Relaxed structures: amorphous Si86Mg14 oxynitride with 20% N

A learned potential made each cell by melting and quenching, and DFT then relaxed it at 0 K.

A cell of the glass, with its volume free (Mg5N12O49Si31), relaxed in r2SCAN+rVV10:
97
Lattice="10.7757 0 0 0 10.7757 0 0 0 10.7757" pbc="T T T"
Si 7.807 2.564 0.105
O 7.229 6.506 0.274
O 7.405 10.148 0.4
O 7.466 4.076 0.521
Si 5.862 7.418 0.546
Si 8.345 5.437 0.858
O 4.568 6.545 0.942
N 3.347 4.055 1.083
O 1.049 1.981 1.187
O 8.136 1.888 1.61
O 0.49 6.886 1.596
Si 2.057 3.081 1.844
O 6.314 8.348 1.85
Si 7.544 9.4 1.819
O 0.931 4.258 1.957
Si 4.046 5.396 1.951
O 8.637 5.61 2.377
O 8.942 8.844 2.355
O 5.62 1.789 2.473
Si 1.084 5.733 2.564
Si 7.184 1.549 2.857
O 5.349 5.208 2.95
N 2.75 6.044 2.88
O 7.286 10.59 3.082
N 2.794 2.258 3.153
O 2.687 8.777 3.34
Mg 10.587 9.586 3.323
Si 4.379 1.873 3.528
Mg 8.781 7.075 3.523
Si 3.093 7.308 3.944
O 0.347 2.556 3.957
N 1.342 0.031 4.132
N 0.271 5.535 4.054
O 4.691 7.519 4.101
O 4.305 0.214 4.168
Si 5.631 6.189 4.257
Si 1.647 1.663 4.356
Si 2.756 9.992 4.405
N 7.609 1.689 4.533
Si 10.621 3.96 4.61
O 7.141 6.619 4.612
O 4.832 2.864 4.66
Si 7.787 0.004 4.801
O 9.027 3.938 4.76
N 10.276 8.078 4.751
O 9.355 10.399 4.993
Si 0.472 6.784 5.212
O 2.081 7.139 5.23
O 4.728 5.487 5.451
Si 7.973 3.041 5.634
Si 4.957 10.433 5.745
O 2.445 1.798 5.805
Si 5.144 3.962 5.829
N 6.647 9.926 5.786
O 0.542 3.755 6.05
N 6.754 4.06 5.985
Si 10.194 9.213 6.039
N 3.483 9.55 5.953
Mg 7.524 5.882 6.451
O 4.929 1.006 6.597
O 10.622 6.202 6.614
Si 3.615 1.966 6.93
O 4.173 3.463 7.024
N 0.804 9.29 6.968
O 8.689 2.673 7.075
O 8.981 9.165 7.125
Si 0.521 4.827 7.235
Si 2.431 8.973 7.265
Si 7.365 9.142 7.266
O 6.98 7.586 7.387
O 2.035 5.175 7.513
O 2.937 7.519 7.854
O 7.911 5.02 8.304
O 3.256 1.448 8.385
Si 8.879 3.698 8.384
O 10.401 4.261 8.403
O 7.112 10.163 8.509
Si 2.642 6.161 8.652
O 2.667 9.78 8.696
Mg 0.359 9.712 9.024
Mg 6.926 6.608 9.078
O 3.81 5.163 9.298
Si 3.473 0.21 9.41
O 0.343 0.772 9.588
O 8.899 2.752 9.715
O 4.953 10.583 9.836
O 1.871 3.133 9.865
O 5.729 8.006 9.87
Si 6.542 10.758 9.906
O 0.002 8.113 10.01
N 1.655 5.926 10.077
O 6.712 1.589 10.18
Si 2.668 4.483 10.317
Si 1.37 1.633 10.408
O 2.72 0.708 10.722
O 9.661 5.718 10.694
Si 0.227 6.706 10.709

A cell of the glass, with its volume free (Mg5N12O49Si31), relaxed in r2SCAN+rVV10:
97
Lattice="10.8727 0 0 0 10.8727 0 0 0 10.8727" pbc="T T T"
N 4.151 4.577 0.012
Si 3.431 0.469 0.426
Si 4.791 3.082 0.436
O 9.759 5.625 0.393
O 3.494 2.103 0.551
O 6.555 8.071 0.583
Mg 4.197 6.394 0.944
Mg 6.465 10.15 0.856
O 1.948 0.075 0.983
N 4.622 10.721 1.461
O 5.786 3.284 1.704
O 10.749 3.748 1.844
Si 9.638 4.919 1.811
O 8.173 4.354 2.181
Si 1.547 0.297 2.524
O 4.704 7.341 2.636
O 0.442 1.439 2.745
Si 7.037 3.301 2.742
Mg 6.598 8.032 2.674
O 7.02 10.019 2.723
O 7.784 1.801 2.791
O 10.132 6.13 2.751
Si 4.361 0.215 3.108
Si 0.607 2.991 3.064
O 0.943 9.817 3.128
O 2.859 0.812 3.331
O 2.14 3.486 3.351
Si 7.13 0.522 3.596
O 2.186 7.595 3.695
N 5.518 1.192 3.946
O 7.854 6.999 3.873
Si 3.733 7.129 3.943
O 3.727 5.507 4.011
Si 9.463 6.86 4.008
O 4.306 9.778 4.11
N 6.464 3.823 4.244
Si 1.064 8.654 4.212
O 10.621 3.36 4.402
O 10.432 8.077 4.353
Si 2.845 4.293 4.595
O 8.022 0.047 4.899
Si 5.454 2.642 4.931
Mg 7.422 5.347 5.14
O 9.634 5.666 5.152
O 1.565 5.038 5.324
Si 0.013 4.588 5.409
O 4.263 7.745 5.378
N 3.895 3.346 5.611
O 1.466 9.19 5.674
Si 4.574 9.353 5.653
O 6.12 9.539 6.041
Si 7.685 9.931 6.132
O 6.278 2.067 6.264
O 8.414 8.436 6.257
O 8.089 4.044 6.888
O 10.668 4.184 6.925
O 6.785 6.386 6.879
N 3.653 10.092 6.946
Si 2.056 9.447 7.146
Si 6.899 3.04 7.374
Si 3.92 3.394 7.393
Si 8.027 7.393 7.448
O 8.132 10.651 7.503
O 9.14 6.267 7.718
O 3.647 1.87 7.846
N 5.553 4.009 7.786
Si 9.377 4.646 7.78
O 4.377 6.405 7.757
Si 5.774 5.665 8.012
O 1.118 10.441 8.004
N 2.257 8.052 8.095
Si 4.061 0.35 8.218
O 2.924 4.284 8.347
O 5.662 0.372 8.381
O 7.604 2.184 8.579
Si 3.676 7.432 8.777
N 7.508 8.331 8.782
Si 8.256 9.88 8.962
O 9.794 9.454 9.068
N 9.671 4.026 9.274
O 0.217 6.522 9.335
Si 6.607 1.149 9.437
Si 0.298 10.249 9.432
O 6.353 6.117 9.481
Si 1.391 7.591 9.528
O 4.878 8.291 9.477
Mg 9.501 2.071 9.616
O 3.469 0.012 9.709
Si 2.797 4.85 9.921
Si 6.386 7.722 9.89
O 10.805 0.795 10.01
Si 10.703 5.096 10.061
N 2.803 6.657 10.091
N 7.604 0.02 10.175
O 5.764 2.196 10.305
O 1.023 8.989 10.26
O 1.293 4.449 10.423

A cell of the glass, with its volume free (Mg5N12O49Si31), relaxed in r2SCAN+rVV10:
97
Lattice="10.6454 0 0 0 10.6454 0 0 0 10.6454" pbc="T T T"
O 8.584 7.656 0.234
O 7.999 5.036 0.448
O 3.853 9.306 0.395
N 7.277 2.324 0.604
O 6.018 0.046 0.714
O 1.795 2.665 0.689
N 0.792 0.212 0.863
O 3.924 5.415 0.874
O 1.107 7.684 0.992
Si 8.5 6.357 1.228
Si 4.97 9.769 1.529
Si 1.244 1.567 1.773
O 5.798 8.427 1.802
O 9.885 5.866 1.897
O 1.754 5.131 2.212
Si 6.83 2.478 2.255
O 6.5 4.074 2.429
Si 3.34 5.244 2.359
Si 0.787 8.364 2.361
O 5.371 1.844 2.576
O 10.626 2.244 2.622
N 7.442 6.649 2.602
O 9.951 8.958 2.591
O 1.986 9.327 2.771
N 2.608 1.404 2.891
Si 0.466 5.733 2.905
Si 6.767 8.161 3.042
O 4.33 10.114 3.003
O 3.803 3.895 3.08
O 8.021 1.874 3.19
Si 4.011 2.33 3.333
O 3.825 6.485 3.328
O 7.642 9.493 3.375
Si 6.997 5.216 3.451
Si 2.791 10.466 3.5
O 0.82 7.207 3.578
Si 9.548 1.869 3.795
Si 9.195 9.481 3.927
O 8.261 4.567 4.099
O 0.157 5.015 4.316
N 9.99 0.307 4.416
O 5.871 7.939 4.416
O 5.854 5.427 4.645
Si 4.783 6.717 4.619
O 4.381 2.123 4.917
O 2.143 10.41 5.02
O 9.639 2.882 5.074
O 9.163 8.399 5.131
Si 9.472 4.514 5.157
Mg 10.624 6.972 5.437
Si 0.667 0.249 5.574
O 4.181 6.751 6.093
N 9.254 5.717 6.271
Mg 7.435 8.479 6.287
O 0.886 1.653 6.361
Si 4.911 2.278 6.427
O 6.549 10.084 6.594
O 6.52 2.627 6.659
O 0.101 10.043 6.815
Mg 5.513 5.399 6.861
O 4.268 3.688 7.018
O 2.006 5.172 6.981
O 0.832 7.666 7.059
O 4.52 0.972 7.289
O 8.902 1.461 7.266
O 6.947 6.598 7.318
Mg 2.612 6.984 7.415
Si 10.436 1.963 7.53
O 10.375 3.594 7.577
Si 8.554 6.477 7.582
Si 10.545 8.764 7.761
Si 5.752 10.641 7.831
Si 7.562 2.149 7.881
Si 2.946 4.295 7.856
N 8.892 8.198 8.025
O 3.817 5.433 8.747
N 6.668 1.06 8.848
O 5.255 9.44 8.792
O 2.372 3.19 8.864
N 8.078 3.446 8.9
Si 9.614 4.247 8.859
O 9.244 5.804 8.893
O 2.91 8.175 8.994
N 0.25 1.524 9.149
N 0.037 9.265 9.414
Si 4.333 8.472 9.653
Si 9.008 8.771 9.756
Si 1.142 2.842 9.876
O 5.785 4.419 9.98
O 5.196 7.134 10.016
O 0.041 4.039 10.062
Si 4.692 5.593 10.13
Si 10.411 0.208 10.18
N 8.651 10.423 10.318
Si 7.251 3.803 10.362
Si 7.193 0.754 10.46
Mg 1.8 9.046 10.52

A cell of the glass, with its volume free (Mg5N12O49Si31), relaxed in r2SCAN+rVV10:
97
Lattice="10.8602 0 0 0 10.8602 0 0 0 10.8602" pbc="T T T"
O 8.951 2.68 0.144
Si 2.086 8.398 0.135
Si 10.344 6.856 0.218
Si 4.753 1.976 0.277
Si 2.455 6.07 0.302
N 9.611 8.408 0.319
Si 10.339 1.829 0.428
O 6.144 2.845 0.405
O 1.745 4.74 0.836
O 3.479 2.745 0.94
O 4.786 0.528 0.996
N 3.184 7.423 0.989
N 1.253 9.598 0.982
Si 7.633 3.035 1.057
Si 10.402 9.626 1.118
Si 5.594 9.974 1.143
N 7.235 10.22 1.075
N 9.721 0.34 1.235
Si 2.102 3.341 1.547
N 0.615 2.432 1.576
O 7.876 4.521 1.653
O 10.045 6.132 1.695
Si 8.108 0.367 2.039
O 7.716 1.933 2.244
O 5.052 9.198 2.434
Si 9.081 5.16 2.568
Si 1.669 9.595 2.621
Mg 3.938 7.551 2.776
O 2.319 0.175 2.974
O 10.855 9.371 2.955
Si 0.369 2.993 3.228
N 1.947 3.699 3.24
O 9.951 3.973 3.252
O 2.355 8.505 3.554
O 7.751 10.816 3.695
O 3.679 5.809 3.783
O 8.347 5.88 3.82
O 8.743 8.405 3.899
O 6.247 7.532 4.243
Mg 5.886 9.493 4.2
O 3.828 1.77 4.321
Si 3.109 0.356 4.385
Si 2.684 4.689 4.402
Si 10.157 8.975 4.406
O 0.217 2.005 4.501
Si 7.804 7.205 4.549
O 4.145 10.113 4.9
Si 8.4 0.069 5.213
Mg 5.05 6.21 5.172
N 10.039 10.505 5.183
O 0.106 7.914 5.297
O 1.829 0.143 5.474
Mg 2.62 8.893 5.489
Si 0.33 0.843 5.625
O 5.977 2.458 5.576
O 1.548 5.141 5.577
Si 4.374 2.454 5.687
N 3.562 3.904 5.727
O 8.307 1.507 5.933
O 3.951 7.539 6.046
O 6.325 5.308 6.146
O 8.093 7.358 6.135
O 7.568 9.822 6.085
Si 7.05 2.121 6.742
Si 2.363 4.428 6.853
O 3.986 1.56 7.003
Si 0.171 7.779 6.988
O 0.088 1.441 7.12
Si 8.17 8.63 7.164
Si 3.06 7.258 7.347
N 1.748 8.238 7.282
O 9.795 8.761 7.464
O 7.38 3.388 7.632
Si 6.899 4.941 7.55
O 10.706 6.279 7.55
O 6.431 1.032 7.776
O 1.691 3.318 7.833
N 3.067 5.627 7.818
O 8.205 5.704 8.072
Si 4.871 0.889 8.187
Si 0.286 2.582 8.288
O 10.088 3.805 8.271
O 4.612 10.152 8.266
Si 9.716 5.378 8.476
O 7.388 8.674 8.529
O 5.754 5.157 8.727
O 4.286 7.506 8.68
Si 4.31 5.754 8.958
Si 4.352 9.04 9.391
O 4.515 1.684 9.551
O 0.21 1.851 9.776
O 2.845 9.282 9.858
O 9.724 5.78 10.037
O 3.735 5.363 10.372
Mg 7.797 9.001 10.372
N 1.118 7.034 10.529
O 5.424 9.06 10.593

A cell of the glass, with its volume free (Mg5N14O50Si33), relaxed in r2SCAN+rVV10:
102
Lattice="11.1871 0 0 0 11.1871 0 0 0 11.1871" pbc="T T T"
Si 3.676 6.152 0.029
O 8.808 8.14 0.025
O 7.459 1.316 0.274
O 4.054 7.668 0.367
O 6.478 9.392 0.435
N 4.357 2.443 0.53
Si 3.507 9.11 0.799
Si 5.25 3.748 0.927
O 9.356 3.609 1.129
Si 1.394 10.745 1.151
N 4.321 5.214 1.276
O 1.965 9.187 1.316
O 10.321 6.479 1.413
O 2.725 0.414 1.486
Si 7.679 0.715 1.742
Si 3.333 1.906 1.697
O 8.725 10.668 1.729
O 1.964 2.83 1.801
O 4.457 9.501 2.048
Si 6.036 9.742 1.964
N 0.156 11.132 2.185
O 6.278 0.116 2.269
O 6.055 3.481 2.342
O 8.157 1.847 2.739
Si 9.156 3.111 2.676
O 10.119 8.716 2.737
Si 9.959 10.292 2.732
Si 4.348 5.823 2.868
Si 10.082 7.135 2.893
O 6.925 8.887 2.994
N 10.654 2.548 3.138
Si 1.084 3.023 3.137
O 2.932 6.572 3.207
O 5.741 6.623 3.202
O 8.535 6.818 3.383
N 4.007 1.903 3.459
Si 11.133 0.948 3.629
O 1.392 4.484 3.638
Si 5.235 3.073 3.657
Si 7.054 7.45 3.709
O 8.501 4.093 3.819
O 0.165 6.714 3.804
O 4.428 4.548 3.956
Si 1.619 6.009 4.104
N 1.407 1.635 4.198
N 9.98 11.062 4.274
Si 2.955 1.493 4.778
O 6.278 2.913 4.879
Si 7.64 3.836 5.197
O 6.973 7.787 5.304
O 3.087 0.126 5.697
Mg 3.718 4.695 5.748
O 6.988 5.267 5.723
N 2.161 5.896 5.674
O 3.169 2.708 5.93
Mg 9.262 10.535 6.006
O 8.399 3.162 6.41
Si 7.092 6.693 6.529
O 0.394 7.622 6.9
Si 1.696 6.756 6.999
O 7.704 10.885 7.164
Si 3.439 10.956 7.246
N 5.524 6.867 7.41
O 8.362 6.873 7.435
O 3.008 7.758 7.365
Si 4.509 8.228 7.365
N 4.739 9.86 7.376
N 4.517 4.131 7.545
Si 3.532 2.792 7.564
O 9.749 9.593 7.749
Mg 6.001 0.334 7.775
O 4.121 1.24 7.803
Mg 10.013 7.677 7.872
Mg 7.601 3.356 8.092
O 2.224 10.654 8.271
O 2.13 3.059 8.402
Si 5.129 5.417 8.388
N 1.524 5.798 8.509
Si 8.472 10.249 8.458
O 6.704 4.993 8.813
O 6.778 1.725 8.872
Si 1.179 4.214 9.037
O 7.451 9.211 9.219
O 8.859 0.217 9.54
O 1.745 8.409 9.58
O 4.303 5.76 9.749
O 8.767 2.909 9.791
Si 1.264 6.897 9.829
Si 2.115 9.983 9.754
Si 7.941 1.486 9.962
O 10.835 7.114 10.007
N 0.046 3.934 10.128
Si 7.183 5.461 10.344
N 8.855 5.451 10.539
O 6.635 6.984 10.51
Si 7.322 8.454 10.646
O 3.551 9.965 10.563
Si 9.699 3.925 10.748
O 1.064 10.785 10.706
O 2.039 6.178 11.066
Si 9.702 6.793 11.144
O 6.472 4.305 11.183

A cell of the glass, with its volume free (Mg6N12O50Si31), relaxed in r2SCAN+rVV10:
99
Lattice="10.6766 0 0 0 10.6766 0 0 0 10.6766" pbc="T T T"
Si 3.13 7.337 0.029
N 0.594 9.922 0.01
Si 0.367 0.929 0.184
Si 10.018 8.757 0.235
O 0.483 3.823 0.32
Si 6.007 7.305 0.33
O 3.235 9.04 0.329
Si 8.084 0.417 0.507
O 8.618 9.563 0.621
Mg 3.739 2.653 0.688
Mg 4.62 10.433 0.768
O 6.548 5.991 1.124
O 8.819 3.469 1.284
O 2.609 6.479 1.283
O 5.646 8.538 1.365
O 10.378 7.848 1.55
N 0.871 1.545 1.698
O 7.399 1.094 1.835
Si 0.939 3.317 1.83
O 2.56 3.737 1.901
O 4.304 1.366 2.043
Si 2.948 5.279 2.306
O 6.425 3.695 2.42
Si 6.096 5.276 2.472
O 4.508 5.293 2.625
Si 9.308 3.959 2.826
Si 7.168 2.334 2.938
O 8.542 5.396 3.036
O 10.271 10.022 2.955
Si 0.656 0.579 3.146
N 0.222 4.064 3.07
Si 10.23 8.404 3.069
O 2.065 10.487 3.389
Mg 5.361 8.331 3.549
O 8.745 7.983 3.596
Si 4.448 1.273 3.656
O 2.243 5.683 3.67
O 6.441 6.464 3.66
N 8.525 2.778 3.811
O 6.032 1.74 3.98
Si 8.075 6.578 3.993
O 3.264 8.115 4.023
O 0.669 7.792 4.085
N 4.586 10.338 4.139
O 0.165 1.463 4.381
Si 3.051 9.733 4.433
Si 2.063 7.035 4.475
O 3.454 2.112 4.697
Mg 6.581 0.063 4.901
Si 9.396 1.932 5.071
O 6.44 8.817 5.201
N 8.437 0.563 5.452
O 8.334 6.292 5.553
O 2.387 9.754 5.883
O 2.338 6.641 5.992
Si 3.279 2.81 6.183
O 2.205 4.012 6.241
O 9.751 2.843 6.392
O 4.751 3.387 6.509
O 7.071 4.393 6.628
Si 6.846 8.702 6.747
Si 9.134 10.407 6.744
Si 7.435 5.962 6.857
O 8.456 8.903 6.917
N 0.046 0.105 7.049
Si 2.134 5.432 7.081
Si 1.337 9.761 7.135
O 6.403 7.174 7.173
O 0.762 8.266 7.35
O 2.902 1.841 7.455
Si 5.985 3.542 7.513
Mg 9.818 4.446 7.495
O 6.21 9.999 7.629
N 0.685 5.645 7.917
O 6.352 2.035 8.006
O 3.451 5.509 8.033
Mg 10.121 1.788 8.135
O 8.485 5.944 8.095
O 8.491 0.519 8.15
Si 6.91 0.581 8.455
N 2.37 10.133 8.503
Si 0.594 7.197 8.565
O 5.792 4.588 8.739
Si 2.624 1.09 8.862
O 9.398 3.373 9.115
Si 4.395 5.238 9.323
O 1.125 1.608 9.519
N 9.881 7.769 9.513
Si 8.589 6.693 9.568
N 1.863 7.615 9.637
O 7.237 7.506 9.943
Si 1.977 9.288 9.903
O 6.799 0.429 10.106
O 3.687 1.142 10.084
N 4.623 6.797 10.111
O 3.814 4.199 10.345
Si 9.578 3.998 10.594
O 9.015 5.517 10.559
O 9.427 1.194 10.665
